Relaxed structures: P-43m Cu3NbS4(110) on Pn-3m Cu2O(110)

2 cells of Cu3NbS4(110) on 3 of Cu2O(110), with [1-10] along [1-11]; the film is strained by −4.7% and −4.7% in the plane and +3.5% along its normal. The learned potential PET-MAD placed the film on the substrate, for up to three pairs of terminations. DFT then relaxed up to 6 Å on each side of the interface, with the rest of the substrate held and the rest of the film rigid, and the same atoms of each slab alone.

The interface (126 Cu, 10 Nb, 48 O and 40 S atoms), relaxed in r2SCAN+rVV10:
224
Lattice="4.2398 5.996 0 -8.4796 5.996 0 0 0 57.6" pbc="T T F"
Cu -2.422 3.002 7.081
Cu 1.818 3.002 7.081
Cu -2.422 8.998 7.081
O -4.191 3.002 7.734
O 0.049 3.002 7.734
O -4.191 8.998 7.734
O -6.235 6.001 7.763
O -1.995 6.001 7.763
O 2.245 6.001 7.763
Cu -0.877 1.411 7.892
Cu -5.115 4.595 7.896
Cu -0.875 4.595 7.896
Cu -5.117 7.407 7.892
Cu -0.877 7.407 7.892
Cu -5.115 10.591 7.896
Cu -7.337 6.001 9.21
Cu -3.097 6.001 9.21
Cu 1.143 6.001 9.21
Cu -3.316 2.997 9.397
Cu 0.923 2.997 9.397
Cu -3.316 8.993 9.397
Cu -5.236 4.486 10.748
Cu -0.996 4.486 10.748
O -8.429 6.001 10.71
O -4.189 6.001 10.71
O 0.05 6.001 10.71
Cu -5.236 10.482 10.748
Cu -1 1.518 10.753
O -2.087 3.004 10.777
Cu -5.24 7.514 10.753
Cu -1 7.514 10.753
O -6.327 9 10.777
O -2.087 9 10.777
Cu -3.18 2.998 12.232
Cu 1.06 2.998 12.232
Cu -7.42 5.996 12.232
Cu -3.18 5.996 12.232
Cu 1.06 5.996 12.232
Cu -3.18 8.994 12.232
Cu -1.06 1.499 13.731
O -4.24 2.998 13.731
O 0 2.998 13.731
Cu -5.3 4.497 13.731
Cu -1.06 4.497 13.731
Cu 3.18 4.497 13.731
O -6.36 5.996 13.731
O -2.12 5.996 13.731
O 2.12 5.996 13.731
Cu -5.3 7.495 13.731
Cu -1.06 7.495 13.731
O -4.24 8.994 13.731
Cu -3.18 2.998 15.23
Cu 1.06 2.998 15.23
Cu -7.42 5.996 15.23
Cu -3.18 5.996 15.23
Cu 1.06 5.996 15.23
Cu -3.18 8.994 15.23
O 0 0 16.729
Cu -1.06 1.499 16.729
O -2.12 2.998 16.729
O 2.12 2.998 16.729
Cu -5.3 4.497 16.729
Cu -1.06 4.497 16.729
Cu 3.18 4.497 16.729
O -4.24 5.996 16.729
O 0 5.996 16.729
Cu -5.3 7.495 16.729
Cu -1.06 7.495 16.729
O -2.12 8.994 16.729
Cu -3.18 2.998 18.228
Cu 1.06 2.998 18.228
Cu -7.42 5.996 18.228
Cu -3.18 5.996 18.228
Cu 1.06 5.996 18.228
Cu -3.18 8.994 18.228
Cu -1.06 1.499 19.727
O -4.24 2.998 19.727
O 0 2.998 19.727
Cu -5.3 4.497 19.727
Cu -1.06 4.497 19.727
Cu 3.18 4.497 19.727
O -6.36 5.996 19.727
O -2.12 5.996 19.727
O 2.12 5.996 19.727
Cu -5.3 7.495 19.727
Cu -1.06 7.495 19.727
O -4.24 8.994 19.727
Cu -3.18 2.998 21.226
Cu 1.06 2.998 21.226
Cu -7.42 5.996 21.226
Cu -3.18 5.996 21.226
Cu 1.06 5.996 21.226
Cu -3.18 8.994 21.226
O 0 0 22.725
Cu -1.06 1.499 22.725
O -2.12 2.998 22.725
O 2.12 2.998 22.725
Cu -5.3 4.497 22.725
Cu -1.06 4.497 22.725
Cu 3.18 4.497 22.725
O -4.24 5.996 22.725
O 0 5.996 22.725
Cu -5.3 7.495 22.725
Cu -1.06 7.495 22.725
O -2.12 8.994 22.725
Cu -3.18 2.998 24.224
Cu 1.06 2.998 24.224
Cu -7.42 5.996 24.224
Cu -3.18 5.996 24.224
Cu 1.06 5.996 24.224
Cu -3.18 8.994 24.224
O -0.14 3.033 25.613
Cu -5.28 10.468 25.64
Cu -1.111 1.495 25.68
Cu -5.226 4.474 25.71
Cu -1.154 4.558 25.708
O -6.331 5.946 25.69
O 2.13 5.966 25.703
Cu -5.291 7.461 25.663
Cu -1.032 7.526 25.738
O -4.231 8.961 25.701
O -4.135 2.993 25.791
O -2.184 6.076 25.768
Cu 1.052 2.967 26.996
Cu 0.937 5.924 27.1
Cu -3.095 9.094 27.149
Cu -7.28 6.003 27.271
Cu -3.147 2.882 27.363
Cu -3.127 6.123 27.361
O -6.237 9.037 28.32
Cu -5.127 10.506 28.298
Cu -0.991 7.532 28.41
Cu -5.199 7.58 28.475
O -1.88 9.171 28.524
Cu -1.174 4.318 28.624
Cu -5.105 4.688 28.56
O -0.17 5.87 28.575
Cu -0.998 1.379 28.687
O -8.284 5.982 28.807
O -2.172 2.793 28.948
O -4.112 6.163 28.935
Cu 1.325 5.58 29.667
Cu -2.017 9.459 30.435
Cu -3.664 11.265 30.548
Cu -2.495 2.005 30.638
Cu -3.953 6.832 30.725
S 2.598 4.314 30.841
S -1.711 7.204 30.908
S -2.585 10.587 32.393
Nb 1.478 5.326 32.572
S -4.96 7.526 32.639
S 1.351 7.694 32.734
Nb -2.75 8.239 32.663
S -0.629 4.448 32.768
Cu -4.777 9.867 32.803
Cu -0.707 6.678 32.952
S 2.582 4.672 34.56
Cu -3.974 6.899 34.65
Cu 2.466 6.933 34.613
S 0.424 1.622 34.739
Cu 0.44 3.929 34.699
S -3.849 4.598 34.725
S -1.799 7.594 34.692
Cu -1.759 9.84 34.701
Nb -0.661 2.362 36.645
S -0.64 4.673 36.646
Nb -4.901 5.36 36.645
S 1.406 7.565 36.648
S -4.88 7.671 36.646
S -2.833 10.563 36.648
Cu -2.79 3.862 36.651
Cu -7.029 6.86 36.651
S 0.394 1.619 38.567
Cu 0.328 3.911 38.641
S -3.846 4.617 38.567
Cu -3.912 6.909 38.641
Cu 2.452 6.907 38.64
Cu -1.788 9.905 38.64
S 2.514 4.615 38.714
S -1.726 7.613 38.714
S -0.714 4.567 40.637
Nb 1.459 5.36 40.634
Cu -0.67 6.86 40.639
S -4.953 7.565 40.637
S 1.48 7.671 40.634
Nb -2.781 8.358 40.634
Cu -4.91 9.858 40.639
S -2.76 10.67 40.634
Cu 0.332 3.909 42.628
S 2.514 4.617 42.556
Cu -3.908 6.907 42.628
Cu 2.448 6.909 42.629
S -1.726 7.615 42.556
Cu -1.792 9.907 42.629
S 0.394 1.617 42.703
S -3.846 4.615 42.703
Nb -0.661 2.362 44.622
Cu -2.79 3.862 44.627
S -0.64 4.673 44.622
Nb -4.901 5.36 44.622
Cu -7.029 6.86 44.627
S 1.406 7.565 44.625
S -4.88 7.671 44.622
S -2.833 10.563 44.625
S 0.396 1.612 46.532
S -3.844 4.61 46.532
Cu 2.459 6.836 46.576
Cu -1.781 9.834 46.576
Cu 0.261 3.935 46.659
Cu -3.979 6.933 46.659
S 2.465 4.579 46.76
S -1.774 7.577 46.76
S 1.523 7.726 48.468
S -2.716 10.724 48.468
S -0.722 4.637 48.625
Cu -0.623 6.941 48.632
S -4.962 7.635 48.625
Cu -4.863 9.939 48.632
Nb 1.44 5.359 48.689
Nb -2.8 8.357 48.689
Cu -1.328 0.987 50.028
Cu -5.568 3.985 50.028
S 2.764 4.846 50.561
S -1.476 7.844 50.561

The strained slab of P-43m Cu3NbS4(110) alone (30 Cu, 10 Nb and 40 S atoms), relaxed in r2SCAN+rVV10:
80
Lattice="4.2398 5.996 0 -8.4796 5.996 0 0 0 33.6" pbc="T T F"
S -1.755 7.884 6.678
S 2.55 4.408 7.033
Cu -1.725 9.983 7.24
Cu 0.054 7.851 7.776
Nb 1.557 5.285 8.838
S -4.719 7.417 8.941
Cu -4.828 9.661 8.883
Nb -2.583 8.219 8.963
S -0.661 4.694 9.134
S 1.725 7.66 9.098
S -2.74 10.596 9.073
Cu -0.283 6.758 9.982
S 2.602 4.508 10.792
Cu 0.394 3.962 11.013
Cu -3.919 6.924 11.001
Cu -1.811 9.924 11.026
S 0.402 1.615 11.111
S -3.838 4.614 11.104
Cu 2.474 6.751 11.098
S -1.815 7.696 11.154
Nb -0.655 2.377 13.013
Cu -2.783 3.876 13.019
S -0.634 4.688 13.014
Nb -4.895 5.375 13.013
Cu -7.023 6.874 13.019
S 1.413 7.579 13.016
S -4.873 7.686 13.014
S -2.827 10.577 13.016
S 0.4 1.634 14.935
S -3.839 4.632 14.935
Cu 0.334 3.926 15.009
Cu -3.906 6.924 15.009
Cu 2.458 6.922 15.008
Cu -1.782 9.92 15.008
S 2.52 4.629 15.082
S -1.72 7.627 15.082
S -0.707 4.581 17.005
Nb 1.465 5.375 17.002
Cu -0.664 6.874 17.007
S -4.947 7.579 17.005
S 1.486 7.686 17.002
Nb -2.775 8.373 17.002
Cu -4.903 9.872 17.007
S -2.754 10.684 17.002
S 2.52 4.632 18.923
S -1.72 7.63 18.923
Cu 0.338 3.924 18.996
Cu -3.902 6.922 18.996
Cu 2.454 6.924 18.997
Cu -1.786 9.922 18.997
S 0.4 1.631 19.07
S -3.84 4.629 19.07
Nb -0.655 2.377 20.99
Cu -2.783 3.876 20.995
S -0.634 4.688 20.99
Nb -4.895 5.375 20.99
Cu -7.023 6.874 20.995
S 1.413 7.579 20.993
S -4.873 7.686 20.99
S -2.827 10.577 20.993
S 0.402 1.626 22.9
S -3.837 4.624 22.9
Cu 2.465 6.85 22.943
Cu -1.775 9.848 22.943
Cu 0.267 3.95 23.027
Cu -3.973 6.948 23.027
S 2.472 4.593 23.127
S -1.768 7.591 23.127
S 1.529 7.74 24.836
S -2.71 10.738 24.836
S -0.716 4.652 24.993
Cu -0.617 6.956 25
S -4.956 7.649 24.993
Cu -4.857 9.954 25
Nb 1.446 5.373 25.056
Nb -2.793 8.371 25.056
Cu -1.322 1.001 26.395
Cu -5.562 3.999 26.395
S 2.77 4.861 26.929
S -1.47 7.859 26.929
